Relaxed point defects in Mg2HgSe3 (Cmc21)

Each is one defect in a periodic cell, named by the atoms that it adds and removes. Nearby atoms may have rearranged, and its site needn't be the most stable one. Unless it was free, the lattice is the bulk crystal's, which may come from another functional.

One Mg vacancy (Hg12Mg23Se36), relaxed in r2SCAN+rVV10:
71
Lattice="12.7134 0 0 -6.3567 11.0175 0 -12.7134 0 13.8617" pbc="T T T"
Mg 2.197 9.686 0.031
Mg 8.257 6.144 0.063
Hg -0.328 6.276 0.092
Mg -2.227 9.994 0.053
Hg 6.027 8.991 0.176
Mg 3.815 3.755 0.505
Se 4.146 6.018 2.348
Se -2.114 2.534 2.526
Se 2.41 2.587 2.535
Se 6.469 2.361 2.582
Se -4.242 6.171 2.615
Se -2.206 9.845 2.61
Se 2.231 9.792 2.595
Se 0.005 6.058 2.705
Se -6.389 9.751 2.671
Hg 0.162 1.397 3.305
Mg 4.235 8.398 3.423
Mg 4.353 1.229 3.494
Mg 8.574 1.204 3.452
Mg -2.172 4.934 3.477
Mg 2.184 4.919 3.544
Hg 6.228 4.88 3.505
Mg -4.247 8.573 3.505
Hg -0.007 8.622 3.487
Se -4.087 1.167 6.023
Se 0.069 1.293 6.023
Se -2.214 4.885 6.047
Se -8.49 8.469 6.018
Se 4.273 1.182 6.053
Se 2.161 4.893 6.09
Se -4.186 8.561 6.086
Se -6.364 4.925 6.167
Se -0.007 8.664 6.166
Mg 2.202 2.448 6.853
Mg -2.05 2.466 6.884
Mg -10.525 9.77 6.891
Hg -6.253 2.394 7.014
Mg -8.484 6.096 7.003
Mg -4.263 6.15 6.958
Hg -0.042 6.131 6.972
Hg -6.381 9.821 7.006
Mg -2.143 9.825 6.998
Se 2.334 2.494 9.409
Se -2.114 2.57 9.458
Se -4.297 6.225 9.534
Se -10.516 9.832 9.464
Se -0.029 6.096 9.648
Se -8.564 6.157 9.564
Se -2.225 9.891 9.58
Se -6.248 2.38 9.676
Se -6.41 9.892 9.707
Mg -10.62 4.84 10.343
Mg -4.08 1.208 10.364
Mg -2.221 4.977 10.357
Mg -4.291 8.626 10.447
Hg -12.719 8.659 10.399
Mg -8.406 1.274 10.519
Hg 0.112 1.457 10.462
Mg -8.509 8.576 10.458
Hg -6.413 4.904 10.589
Se -3.719 1.046 12.928
Se -11.107 4.36 12.94
Se -2.407 4.977 12.927
Se -8.78 8.107 12.942
Se -12.136 2.191 13.041
Se -4.254 8.592 13.029
Se -8.377 1.403 13.084
Se -12.793 8.749 13.091
Se -6.605 4.85 13.228
Hg -5.871 2.31 13.656
Mg -1.9 2.666 13.835
